Relaxed structures from a DFT study of Cu at the Σ9 (221)[1-10] symmetric tilt grain boundary in fcc Rh

They can include metastable forms and reference structures, such as a clean host or a free molecule. Learned potentials proposed many of the starting structures, and made any amorphous part.

A bicrystal and its third vector (CuRh151), relaxed in r2SCAN:
152
Lattice="5.3749 8.0623 -0.0006 -5.3749 8.0623 -0.0006 -0.0001 -0.0018 24.592" pbc="T T T"
Rh 0.669 2.047 0.544
Rh -2.017 10.109 0.545
Rh 0.671 10.11 0.544
Rh 3.358 10.108 0.545
Rh -0.675 4.207 1.105
Rh 2.015 4.207 1.102
Rh -0.674 12.269 1.102
Rh 2.015 12.27 1.105
Rh -2.017 6.547 1.692
Rh 0.67 6.544 1.682
Rh 3.358 6.547 1.68
Rh 0.671 14.606 1.682
Rh -3.361 8.729 2.365
Rh -0.673 8.729 2.366
Rh 2.013 8.727 2.366
Rh 4.703 8.727 2.366
Rh 0.67 2.915 3.011
Rh -2.017 10.978 3.015
Rh 0.671 10.978 3.011
Rh 3.358 10.975 3.012
Rh -3.363 5.162 3.612
Rh -0.671 5.162 3.612
Rh 2.015 5.169 3.604
Rh -0.674 13.231 3.604
Rh -4.703 7.392 4.248
Rh -2.017 7.389 4.249
Rh 0.669 7.392 4.248
Rh 3.358 7.389 4.246
Rh -0.672 1.568 4.907
Rh -3.359 9.635 4.905
Rh -0.675 9.635 4.905
Rh 2.013 9.63 4.906
Rh -2.017 3.832 5.518
Rh 0.669 3.832 5.512
Rh -2.017 11.898 5.513
Rh 0.671 11.894 5.512
Rh -3.359 6.051 6.152
Rh -0.675 6.051 6.152
Rh 2.013 6.051 6.151
Rh -0.672 14.114 6.15
Rh -4.695 8.27 6.786
Rh -2.017 8.272 6.785
Rh 0.661 8.27 6.787
Rh 3.358 8.266 6.784
Rh -0.672 2.466 7.395
Rh -3.363 10.54 7.392
Rh -0.671 10.54 7.393
Rh 2.013 10.528 7.394
Rh 0.669 4.707 8.048
Rh 0.672 12.769 8.048
Rh -2.017 4.709 8.053
Rh -2.017 12.764 8.051
Rh -3.357 6.937 8.696
Rh -0.677 6.937 8.696
Rh 2.011 6.927 8.697
Rh -0.67 14.989 8.697
Cu -2.017 9.194 9.241
Rh 0.676 1.116 9.284
Rh 0.665 9.178 9.283
Rh 3.358 9.181 9.284
Rh -0.671 3.368 9.927
Rh 2.014 3.36 9.931
Rh -0.673 11.423 9.931
Rh 2.012 11.43 9.926
Rh 0.675 5.547 10.613
Rh 3.358 5.547 10.616
Rh -2.017 5.556 10.608
Rh 0.666 13.61 10.613
Rh -3.337 7.895 11.181
Rh -0.697 7.895 11.181
Rh 2.015 7.887 11.196
Rh 4.701 7.887 11.196
Rh 0.672 1.979 11.746
Rh -2.017 10.048 11.705
Rh 0.669 10.042 11.746
Rh 3.358 10.049 11.749
Rh -3.365 6.021 12.834
Rh -0.668 6.021 12.834
Rh 2.016 6.013 12.838
Rh -0.675 14.075 12.838
Rh -2.017 3.873 13.384
Rh 0.674 3.852 13.396
Rh -2.017 11.902 13.396
Rh 0.668 11.914 13.396
Rh -0.673 1.52 13.972
Rh -3.357 9.58 13.972
Rh -0.676 9.58 13.972
Rh 2.014 9.582 13.971
Rh -4.705 7.397 14.66
Rh -2.017 7.396 14.655
Rh 0.672 7.397 14.66
Rh 3.358 7.399 14.656
Rh -3.362 5.148 15.303
Rh -0.671 5.148 15.303
Rh 2.017 5.146 15.305
Rh -0.675 13.208 15.305
Rh 0.669 2.896 15.897
Rh -2.017 10.957 15.895
Rh 0.673 10.959 15.897
Rh 3.358 10.961 15.894
Rh -3.36 8.735 16.537
Rh -0.673 8.735 16.538
Rh 2.014 8.736 16.536
Rh 4.702 8.736 16.536
Rh -2.017 6.494 17.195
Rh 0.671 6.494 17.195
Rh 3.358 6.494 17.195
Rh 0.67 14.556 17.195
Rh -0.673 4.231 17.808
Rh 2.015 4.231 17.808
Rh -0.673 12.293 17.808
Rh 2.014 12.294 17.807
Rh 0.671 2.014 18.441
Rh -2.017 10.076 18.441
Rh 0.671 10.076 18.441
Rh 3.358 10.077 18.44
Rh -3.361 7.859 19.074
Rh -0.672 7.859 19.074
Rh 2.014 7.859 19.073
Rh 4.702 7.859 19.073
Rh -2.017 5.597 19.686
Rh 0.671 5.596 19.686
Rh 3.358 5.597 19.685
Rh 0.671 13.658 19.686
Rh -0.672 3.355 20.344
Rh 2.014 3.355 20.344
Rh -0.673 11.417 20.344
Rh 2.014 11.417 20.344
Rh 0.671 1.131 20.985
Rh -2.017 9.194 20.985
Rh 0.671 9.194 20.985
Rh 3.358 9.194 20.983
Rh -3.36 6.943 21.578
Rh -0.674 6.943 21.578
Rh 2.014 6.943 21.577
Rh -0.673 15.006 21.577
Rh -2.017 4.694 22.225
Rh 0.671 4.693 22.224
Rh -2.017 12.755 22.223
Rh 0.671 12.756 22.224
Rh -0.673 2.51 22.909
Rh -3.361 10.573 22.908
Rh -0.673 10.573 22.909
Rh 2.015 10.572 22.908
Rh -4.703 8.235 23.487
Rh -2.017 8.235 23.488
Rh 0.67 8.235 23.488
Rh 3.358 8.235 23.487
Rh -3.361 6.074 24.048
Rh -0.673 6.074 24.048
Rh 2.014 6.074 24.045
Rh -0.673 14.136 24.045

A bicrystal and its third vector (CuRh75), relaxed in r2SCAN:
76
Lattice="5.3749 0 -0.0001 2.6874 8.0623 0.0031 -0.0003 0.0096 24.5764" pbc="T T T"
Rh 3.36 2.055 0.546
Rh 6.048 2.055 0.546
Rh 2.016 4.215 1.109
Rh 4.705 4.215 1.109
Rh 3.36 6.55 1.695
Rh 6.048 6.553 1.685
Rh 2.017 0.673 2.366
Rh 4.703 0.673 2.366
Rh 3.36 2.921 3.013
Rh 6.048 2.917 3.014
Rh 2.016 5.168 3.615
Rh 4.704 5.168 3.615
Rh 3.36 7.399 4.249
Rh 6.048 7.397 4.252
Rh 2.017 1.575 4.909
Rh 4.704 1.575 4.909
Rh 3.36 3.838 5.516
Rh 6.048 3.835 5.513
Rh 2.017 6.055 6.154
Rh 4.703 6.055 6.154
Rh 0.673 0.213 6.788
Rh 3.36 0.212 6.796
Rh 2.016 2.477 7.398
Rh 4.704 2.477 7.398
Rh 3.36 4.707 8.051
Rh 6.048 4.698 8.051
Rh 4.704 6.933 8.698
Rh 7.391 6.933 8.698
Cu 0.672 1.13 9.234
Rh 3.36 1.111 9.29
Rh 2.017 3.359 9.928
Rh 4.703 3.359 9.928
Rh 3.36 5.546 10.605
Rh 6.048 5.55 10.612
Rh 4.675 7.898 11.173
Rh 7.421 7.898 11.173
Rh 0.672 1.982 11.7
Rh 3.36 1.976 11.743
Rh 2.011 6.031 12.825
Rh 4.709 6.031 12.825
Rh 6.047 3.846 13.382
Rh 3.359 3.882 13.368
Rh 2.015 1.539 13.967
Rh 4.704 1.539 13.967
Rh 3.36 7.41 14.643
Rh 6.047 7.415 14.646
Rh 2.014 5.161 15.29
Rh 4.706 5.161 15.29
Rh 3.36 2.914 15.886
Rh 6.047 2.915 15.886
Rh 2.017 0.69 16.524
Rh 4.703 0.69 16.524
Rh 3.36 6.512 17.181
Rh 6.047 6.51 17.181
Rh 2.016 4.251 17.796
Rh 4.703 4.251 17.796
Rh 3.36 2.034 18.43
Rh 6.047 2.033 18.429
Rh 4.703 7.877 19.06
Rh 7.391 7.877 19.06
Rh 3.36 5.618 19.675
Rh 6.047 5.617 19.674
Rh 2.015 3.377 20.334
Rh 4.704 3.377 20.334
Rh 0.672 1.152 20.971
Rh 3.36 1.154 20.969
Rh 4.703 6.967 21.567
Rh 7.391 6.967 21.567
Rh 3.36 4.718 22.215
Rh 6.047 4.718 22.215
Rh 2.016 2.531 22.892
Rh 4.703 2.531 22.892
Rh 0.672 0.2 23.48
Rh 3.36 0.202 23.475
Rh 4.705 6.1 24.035
Rh 7.389 6.101 24.035
